Relaxed surfaces of ScTa2C3 (Immm)

Miller indices refer to the conventional cell with roughly a = 3.2 Å, b = 4.5 Å, c = 9.6 Å. A slab's termination, or an adsorbate's site, needn't be the most stable one. Unless it was free, the lattice is the bulk crystal's, which may come from another functional.

A (103) slab (12 C, 4 Sc and 8 Ta atoms), relaxed in RPBE:
24
Lattice="4.5175 0 0 -2.2588 6.808 0 0 0 21.785" pbc="T T F"
Sc 2.259 2.295 7.45
C 0 6.761 7.401
C 0 2.304 7.495
C 2.259 4.605 7.481
Ta 0 4.58 7.628
Ta 0 0.006 7.65
C 0 0.041 9.731
C 0 4.536 9.704
Sc 2.259 0.059 9.798
Ta 0 2.28 9.759
C 2.259 2.336 9.776
Ta 2.259 4.551 9.793
Ta 0 0.065 11.992
C 0 2.28 12.01
Ta 2.259 2.336 12.026
Sc 0 4.557 11.987
C 2.259 0.08 12.081
C 2.259 4.575 12.054
Ta 2.259 4.61 14.135
Ta 2.259 0.036 14.157
C 0 0.01 14.304
Sc 0 2.321 14.335
C 2.259 2.312 14.29
C 0 4.662 14.384

A (103) slab with H added as an adsorbate (24 C, 1 H, 8 Sc and 16 Ta atoms), relaxed in RPBE with the first 24 atoms held:
49
Lattice="2.2588 6.808 0 -9.035 0 0 0 0 21.785" pbc="T T F"
Sc -6.776 2.295 6.2
C -4.518 2.304 6.245
Sc -2.259 2.295 6.2
C 0 2.304 6.245
C -6.776 4.605 6.231
C -2.259 4.605 6.231
C -4.518 6.761 6.151
C 0 6.761 6.151
Ta -4.518 0.006 6.4
Ta 0 0.006 6.4
Ta -4.518 4.58 6.378
Ta 0 4.58 6.378
C -4.518 0.041 8.481
C 0 0.041 8.481
Sc -6.776 0.059 8.548
Sc -2.259 0.059 8.548
C -6.776 2.336 8.526
Ta -4.518 2.28 8.509
C -2.259 2.336 8.526
Ta 0 2.28 8.509
C -4.518 4.536 8.454
C 0 4.536 8.454
Ta -6.776 4.551 8.543
Ta -2.259 4.551 8.543
Ta -4.507 0.069 10.735
Ta -0.008 0.069 10.74
Sc 0.001 4.559 10.718
C -6.776 0.077 10.844
C -2.258 0.088 10.827
Ta -6.779 2.341 10.755
C -4.515 2.287 10.765
Ta -2.253 2.341 10.76
C 0.002 2.276 10.753
C -6.777 4.575 10.808
Sc -4.516 4.555 10.757
C -2.254 4.577 10.808
Ta -6.773 0.105 12.896
Ta -2.257 0.059 12.898
Ta -6.843 4.607 12.872
Ta -2.188 4.606 12.871
C -2.249 2.314 13.038
C -4.508 0.017 13.062
C -0.006 0.012 13.055
C -6.783 2.305 13.053
Sc -4.51 2.301 13.056
Sc -0.002 2.308 13.068
C 0.002 4.655 13.119
C -4.516 4.653 13.242
H -4.507 4.504 14.358
